Relaxed surfaces of YMgAlB6 (Pmma)

Miller indices refer to the conventional cell with roughly a = 6.1 Å, b = 3.5 Å, c = 8.3 Å. A slab's termination, or an adsorbate's site, needn't be the most stable one. Unless it was free, the lattice is the bulk crystal's, which may come from another functional.

A (010) slab (6 Al, 36 B, 6 Mg and 6 Y atoms), relaxed in r2SCAN:
54
Lattice="6.0451 0 0 0 8.4417 0 0 0 25.8036" pbc="T T F"
Al 1.503 2.321 7.79
Y 4.522 3.111 7.827
Mg 3.013 8.374 7.869
B 4.545 0.989 9.346
B 1.484 0.77 9.422
B 0.062 1.776 9.384
B 2.95 1.788 9.435
B 0.534 3.548 9.424
B 2.485 3.543 9.402
B 3.605 4.912 9.442
B 5.47 4.923 9.439
B 3.098 6.66 9.44
B 5.972 6.667 9.431
B 1.506 7.422 9.44
B 4.558 7.637 9.412
Y 1.517 5.383 11.043
Mg 3.027 0 11.148
Al 1.51 2.364 11.148
Al 4.538 6.082 11.128
Mg 6.041 8.439 11.125
Y 4.536 3.058 11.194
B 1.515 0.785 12.9
B 4.537 0.997 12.898
B 0.074 1.778 12.904
B 2.954 1.778 12.913
B 0.557 3.526 12.898
B 2.473 3.524 12.894
B 3.579 4.916 12.906
B 5.496 4.918 12.909
B 3.097 6.664 12.899
B 5.976 6.663 12.89
B 1.515 7.444 12.906
B 4.537 7.656 12.904
Y 1.513 5.383 14.609
Mg 0.005 0 14.655
Mg 3.019 0.003 14.678
Al 1.515 2.36 14.675
Al 4.533 6.078 14.655
Y 4.54 3.059 14.761
B 1.535 0.805 16.392
B 4.528 1.02 16.363
B 0.076 1.781 16.364
B 2.949 1.775 16.372
B 0.583 3.53 16.362
B 2.447 3.519 16.365
B 3.557 4.894 16.38
B 5.507 4.898 16.401
B 3.085 6.666 16.42
B 5.973 6.653 16.369
B 4.506 7.672 16.382
B 1.522 7.453 16.457
Mg 6.036 0.068 17.934
Y 1.5 5.331 17.977
Al 4.526 6.121 18.014

A (010) slab (6 Al, 36 B, 6 Mg and 6 Y atoms), relaxed in r2SCAN with the first 18 atoms held:
54
Lattice="6.0451 0 0 0 8.4417 0 0 0 24.053" pbc="T T F"
B 1.511 0.788 11.151
B 4.534 0.997 11.151
B 0.068 1.779 11.151
B 2.954 1.779 11.151
B 0.55 3.525 11.151
B 2.472 3.525 11.151
B 3.573 4.917 11.151
B 5.495 4.917 11.151
B 3.091 6.662 11.151
B 5.977 6.662 11.151
B 1.511 7.444 11.151
B 4.534 7.654 11.151
Mg 0 0 12.902
Mg 3.023 0 12.902
Al 1.511 2.363 12.902
Y 4.534 3.066 12.902
Y 1.511 5.376 12.902
Al 4.534 6.078 12.902
B 1.511 0.76 7.662
B 4.534 0.956 7.705
B 0.091 1.806 7.704
B 2.931 1.806 7.704
B 3.114 6.636 7.704
B 5.954 6.636 7.704
B 1.511 7.486 7.705
B 4.534 7.682 7.662
B 0.548 3.52 7.758
B 2.474 3.52 7.758
B 3.571 4.922 7.758
B 5.497 4.922 7.758
Y 4.534 3.065 9.278
Y 1.511 5.377 9.278
Mg 0 0 9.355
Mg 3.023 0 9.355
Al 1.511 2.36 9.396
Al 4.534 6.082 9.396
B 1.511 0.794 14.659
B 4.534 0.998 14.693
B 0.071 1.784 14.682
B 2.952 1.784 14.682
B 0.546 3.534 14.672
B 2.477 3.534 14.672
B 3.569 4.908 14.672
B 5.499 4.908 14.672
B 3.093 6.657 14.682
B 5.974 6.657 14.682
B 1.511 7.444 14.693
B 4.534 7.648 14.659
Al 1.511 2.383 16.398
Y 4.534 3.043 16.412
Y 1.511 5.399 16.412
Al 4.534 6.059 16.398
Mg 0 0 16.456
Mg 3.023 0 16.456

A (012) slab (8 Al, 48 B, 8 Mg and 8 Y atoms), relaxed in r2SCAN:
72
Lattice="6.0451 0 0 0 10.9679 0 0 0 26.0791" pbc="T T F"
Mg 3.076 10.782 7.733
B 3.098 8.458 8.088
B 6.011 8.504 8.095
Y 1.508 6.4 8.358
B 1.533 9.041 8.36
B 4.564 9.216 8.499
Al 4.547 6.894 8.61
B 0.672 3.86 8.731
B 2.325 3.885 8.726
Al 1.488 1.84 9.146
B 3.584 4.894 9.367
B 5.491 4.903 9.381
B 1.48 10.516 9.432
Y 4.533 2.421 9.531
B 4.538 10.677 9.616
B 0.056 0.294 10.079
B 2.952 0.27 10.125
Mg 3.04 8.728 10.38
Mg 6.024 8.74 10.376
B 3.089 6.232 10.553
B 5.971 6.241 10.555
B 1.507 6.843 11.041
B 2.468 1.595 11.25
Y 1.509 4.17 11.17
B 4.531 6.996 11.171
B 0.54 1.589 11.269
Al 4.533 4.683 11.495
Al 1.506 10.563 11.851
B 3.574 2.679 12.117
B 5.488 2.672 12.124
B 1.508 8.236 12.168
Y 4.53 0.137 12.27
B 4.528 8.377 12.302
B 0.071 8.983 12.817
B 2.941 8.979 12.822
Mg 3.02 6.497 13.041
Mg 6.043 6.498 13.038
B 3.094 4.011 13.263
B 5.964 4.016 13.257
Y 1.508 1.89 13.809
B 1.506 4.617 13.777
B 4.531 4.758 13.911
B 0.552 10.316 13.962
B 2.466 10.322 13.955
Al 4.528 2.432 14.228
Al 1.51 8.312 14.584
B 3.563 0.438 14.81
B 5.491 0.431 14.829
B 1.508 5.999 14.908
Y 4.532 8.824 14.909
B 4.53 6.152 15.038
B 0.066 6.762 15.526
B 2.949 6.753 15.524
Mg 0.018 4.267 15.699
Mg 3.001 4.255 15.703
B 3.078 1.732 16
B 5.975 1.757 15.954
B 1.516 2.317 16.464
Y 1.51 10.574 16.548
B 4.502 2.479 16.647
B 0.561 8.101 16.712
B 2.468 8.092 16.698
Al 4.51 0.186 16.933
B 3.694 9.135 17.348
B 5.347 9.109 17.353
Al 1.525 6.101 17.469
B 1.542 3.779 17.58
B 4.555 3.954 17.719
Y 4.531 6.595 17.721
B 0.075 4.537 17.991
B 2.988 4.491 17.984
Mg 0.053 2.212 18.346

A (013) slab (10 Al, 60 B, 10 Mg and 10 Y atoms), relaxed in r2SCAN:
90
Lattice="6.0451 0 0 0 13.4754 0 0 0 25.1585" pbc="T T F"
B 1.511 7.278 7.83
B 0.711 11.792 7.843
B 2.311 11.792 7.843
Y 1.511 0.855 7.938
Al 1.511 9.626 7.924
Mg 3.029 5.465 8.02
Mg 6.039 5.465 8.02
B 3.075 2.948 8.087
B 5.993 2.948 8.087
B 4.534 7.574 8.085
Al 4.534 1.291 8.259
B 0.062 7.961 8.408
B 2.96 7.961 8.408
Y 4.534 10.149 8.384
B 1.511 3.441 8.473
B 4.534 3.605 8.615
B 3.602 12.632 8.639
B 5.465 12.632 8.639
B 1.511 4.633 9.853
B 0.582 9.085 9.918
B 2.44 9.085 9.918
B 4.534 4.763 10.04
Al 1.511 6.952 10.04
B 3.093 0.232 10.058
B 5.974 0.232 10.058
Y 1.511 11.581 10.303
Mg 3.044 2.7 10.386
Mg 6.023 2.7 10.386
B 0.063 5.215 10.635
B 2.96 5.215 10.635
Y 4.534 7.4 10.608
B 1.511 0.73 10.658
Al 4.534 12.019 10.711
B 4.534 0.851 10.816
B 3.576 9.943 10.945
B 5.492 9.943 10.945
B 1.511 1.857 12.047
B 0.551 6.302 12.026
B 2.472 6.302 12.026
B 4.534 1.976 12.206
Al 1.511 4.198 12.194
B 3.103 11.019 12.326
B 5.964 11.019 12.326
Y 1.511 8.815 12.416
Mg 0 0 12.579
Mg 3.023 0 12.579
Y 4.534 4.66 12.742
B 0.081 2.457 12.833
B 2.942 2.457 12.833
Al 4.534 9.277 12.965
B 1.511 11.499 12.953
B 3.573 7.173 13.132
B 5.494 7.173 13.132
B 4.534 11.619 13.111
B 0.553 3.532 14.214
B 2.469 3.532 14.214
B 1.511 12.624 14.342
Al 1.511 1.457 14.448
B 3.086 8.26 14.523
B 5.982 8.26 14.523
B 4.534 12.746 14.501
Y 1.511 6.075 14.551
Mg 0.022 10.775 14.772
Mg 3.001 10.775 14.772
Y 4.534 1.894 14.855
Al 4.534 6.524 15.118
B 1.511 8.713 15.118
B 0.071 13.243 15.1
B 2.952 13.243 15.1
B 3.605 4.391 15.24
B 5.463 4.391 15.24
B 4.534 8.842 15.306
B 0.58 0.844 16.52
B 2.443 0.844 16.52
B 1.511 9.87 16.543
B 4.534 10.035 16.685
Y 1.511 3.327 16.774
B 3.085 5.515 16.75
B 5.983 5.515 16.75
Al 1.511 12.184 16.899
B 1.511 5.901 17.074
Mg 0.006 8.01 17.138
Mg 3.016 8.01 17.138
B 0.052 10.528 17.071
B 2.97 10.528 17.071
Al 4.534 3.85 17.234
Y 4.534 12.621 17.221
B 3.734 1.683 17.316
B 5.334 1.683 17.316
B 4.534 6.197 17.328

A (211) slab (10 Al, 60 B, 10 Mg and 10 Y atoms), relaxed in r2SCAN:
90
Lattice="9.1389 0 0 -2.6827 8.8532 0 0 0 25.5101" pbc="T T F"
B 1.078 7.929 7.811
B 2.363 3.404 7.852
B 2.488 8.62 7.933
Al 3.517 1.399 7.952
Y 2.834 5.959 7.983
Mg -0.027 4.122 8.111
Mg -1.367 8.545 8.247
B -0.19 1.63 8.252
B 5.212 4.669 8.341
B -1.455 6.182 8.257
B 1.412 2.124 8.419
B 3.966 3.539 8.529
B 0.182 6.628 8.46
Y 6.396 2.218 8.602
Al 5.632 6.816 8.633
B 6.823 4.85 8.895
B 3.908 8.361 8.868
B 8.176 0.331 8.969
B 2.339 1.406 9.897
B 0.97 5.735 9.887
B 3.924 2.206 10.023
Al 2.191 3.754 10.06
B 7.583 3.971 10.255
B 3.877 7.056 10.312
Y 1.475 8.362 10.323
B 6.4 8.485 10.334
Mg 0.016 2.07 10.58
Mg -1.371 6.49 10.562
B 0.06 4.492 10.71
B 2.598 5.917 10.718
B 1.573 0.126 10.804
Y 4.985 4.596 10.883
Al 6.962 0.359 11.014
B 5.233 1.858 11.127
B 5.475 7.219 11.11
B 6.841 2.697 11.223
B 0.976 3.804 12.05
B 2.587 4.608 12.159
B -0.387 8.12 12.173
Al 0.838 6.116 12.259
B 5.223 0.57 12.536
Y 2.826 1.902 12.451
B 7.752 1.992 12.539
B 6.208 6.355 12.487
Mg 0 0 12.755
Mg -1.341 4.427 12.755
B 0.248 2.499 13.023
B -1.296 6.861 12.971
B 1.234 8.283 12.974
Y 3.63 6.951 13.059
B 6.843 0.733 13.337
Al 5.619 2.738 13.251
B 3.87 4.246 13.351
B 5.48 5.049 13.46
B -0.384 6.156 14.287
B 0.981 1.634 14.4
B 1.224 6.995 14.383
Al -0.506 8.495 14.496
Y 1.471 4.257 14.627
B 4.883 8.728 14.706
B 3.859 2.937 14.792
B 6.396 4.361 14.8
Mg 7.827 2.363 14.948
Mg 6.44 6.783 14.93
B 0.056 0.368 15.176
Y 4.981 0.491 15.187
B 2.579 1.797 15.198
B -1.127 4.882 15.255
Al 4.266 5.1 15.45
B 2.533 6.647 15.488
B 5.487 3.119 15.624
B 4.117 7.447 15.613
B -1.719 8.523 16.541
B 2.549 0.492 16.642
B -0.367 4.003 16.615
Al 0.824 2.038 16.877
Y 0.06 6.635 16.908
B 6.274 2.225 17.05
B 2.49 5.314 16.981
B 5.044 6.729 17.091
B 1.244 4.184 17.169
Mg 7.823 0.308 17.263
B 7.912 2.671 17.254
B 6.646 7.223 17.258
Mg 6.483 4.732 17.399
Y 3.622 2.895 17.527
B 3.968 0.233 17.577
Al 2.94 7.454 17.558
B 5.378 0.924 17.699
B 4.093 5.449 17.658

A (011) slab (8 Al, 48 B, 8 Mg and 8 Y atoms), relaxed in r2SCAN with the first 26 atoms held:
72
Lattice="6.0451 0 0 0 9.1389 0 0 0 27.5976" pbc="T T F"
B 3.573 5.212 11.417
B 5.495 5.212 11.417
Al 1.511 2.183 12.056
B 3.091 6.825 12.086
B 5.977 6.825 12.086
Y 4.534 2.832 12.325
B 1.511 7.547 12.386
B 4.534 7.741 12.466
B 1.511 0.057 13.07
B 4.534 0.251 13.15
Y 1.511 4.966 13.21
B 0.068 0.973 13.449
B 2.954 0.973 13.449
Al 4.534 5.615 13.479
B 0.55 2.585 14.118
B 2.472 2.585 14.118
Mg 0 7.798 14.385
Mg 3.023 7.798 14.385
B 3.573 3.871 14.652
B 5.495 3.871 14.652
Al 1.511 0.842 15.29
B 3.091 5.483 15.32
B 5.977 5.483 15.32
Y 4.534 1.491 15.559
B 1.511 6.206 15.62
B 4.534 6.4 15.7
B 0.709 5.518 7.801
B 2.313 5.518 7.801
Mg 3.043 1.187 7.919
Mg 6.025 1.187 7.919
B 3.622 6.512 8.231
B 5.446 6.512 8.231
Al 1.511 3.54 8.798
B 3.093 8.121 8.869
B 5.975 8.121 8.869
Y 4.534 4.182 8.963
B 1.511 8.854 9.131
B 4.534 9.039 9.212
B 1.511 1.393 9.815
B 4.534 1.585 9.893
Y 1.511 6.398 10.046
B 0.072 2.318 10.189
B 2.951 2.318 10.189
Al 4.534 6.956 10.237
B 0.548 3.929 10.884
B 2.475 3.929 10.884
Mg 3.03 0.009 11.132
Mg 6.037 0.009 11.132
B 1.511 7.873 16.295
B 4.534 8.062 16.377
Y 1.511 3.611 16.458
Al 4.534 4.266 16.732
B 0.069 8.775 16.688
B 2.953 8.775 16.688
B 0.55 1.226 17.4
B 2.473 1.226 17.4
Mg 0.021 6.436 17.561
Mg 3.001 6.436 17.561
B 3.579 2.519 17.905
B 5.488 2.519 17.905
B 3.083 4.148 18.569
B 5.985 4.148 18.569
Al 1.511 8.601 18.713
Y 4.534 0.098 18.852
B 1.511 4.822 18.865
B 4.534 5.075 18.955
B 1.511 6.46 19.565
B 4.534 6.721 19.622
Y 1.511 2.362 19.669
B 0.047 7.2 19.734
B 2.976 7.2 19.734
Al 4.534 3.102 19.909

A (210) slab (10 Al, 60 B, 10 Mg and 10 Y atoms), relaxed in r2SCAN with the first 34 atoms held:
90
Lattice="8.4417 0 0 0 9.2508 0 0 0 26.0123" pbc="T T F"
Mg 0 0 11.499
B 0.997 2.313 11.499
B 7.654 2.313 11.499
Mg 0 4.625 11.499
B 0.788 6.938 11.499
B 7.444 6.938 11.499
B 4.917 1.685 12.226
B 3.525 6.31 12.226
B 6.662 1.37 12.591
Y 3.066 3.638 12.642
Al 6.078 3.638 12.642
B 1.779 5.995 12.591
Al 2.363 8.263 12.642
Y 5.376 8.263 12.642
B 1.779 1.281 12.694
B 6.662 5.906 12.694
B 3.525 0.965 13.059
B 4.917 5.591 13.059
B 0.788 0.338 13.786
B 7.444 0.338 13.786
Mg 0 2.65 13.786
B 0.997 4.963 13.786
B 7.654 4.963 13.786
Mg 0 7.276 13.786
B 4.917 4.335 14.514
B 3.525 8.96 14.514
Al 2.363 1.663 14.93
Y 5.376 1.663 14.93
B 6.662 4.02 14.879
Y 3.066 6.288 14.93
Al 6.078 6.288 14.93
B 1.779 8.645 14.879
B 1.779 3.931 14.982
B 6.662 8.556 14.982
B 3.444 0.964 7.883
B 4.997 5.59 7.883
Y 5.42 2.956 8.034
Y 3.021 7.581 8.034
B 1.909 0.692 8.148
B 6.533 5.317 8.148
B 6.581 0.604 8.204
Al 2.384 2.984 8.161
B 1.86 5.23 8.204
Al 6.057 7.609 8.161
B 4.91 0.287 8.422
B 3.532 4.912 8.422
Mg 8.387 1.949 8.951
Mg 0.055 6.574 8.951
B 0.809 4.275 9.147
B 7.491 4.298 9.139
B 0.951 8.923 9.139
B 7.632 8.901 9.147
B 3.535 3.636 9.992
B 4.907 8.262 9.992
B 1.793 3.338 10.325
B 6.649 7.963 10.325
Y 3.064 0.99 10.442
Al 6.078 0.971 10.363
B 6.682 3.257 10.378
Al 2.364 5.597 10.363
Y 5.378 5.616 10.442
B 1.76 7.882 10.378
B 4.93 2.922 10.76
B 3.511 7.548 10.76
B 3.516 3.631 15.339
B 4.926 8.257 15.339
Mg 8.399 0.648 16.004
Mg 0.043 5.273 16.004
B 0.779 2.967 16.072
B 7.465 2.972 16.089
B 0.977 7.597 16.089
B 7.663 7.593 16.072
B 3.541 2.406 16.821
B 4.901 7.032 16.821
B 1.828 2.071 17.196
Y 5.352 4.352 17.237
B 6.614 6.697 17.196
Y 3.089 8.977 17.237
B 6.603 1.942 17.311
B 1.839 6.568 17.311
Al 2.418 4.364 17.369
Al 6.024 8.99 17.369
B 4.936 1.657 17.454
B 3.506 6.282 17.454
B 0.838 1.097 18.131
B 7.604 5.722 18.131
B 7.732 0.903 18.225
B 0.71 5.528 18.225
Mg 8.368 3.258 18.389
Mg 0.074 7.884 18.389
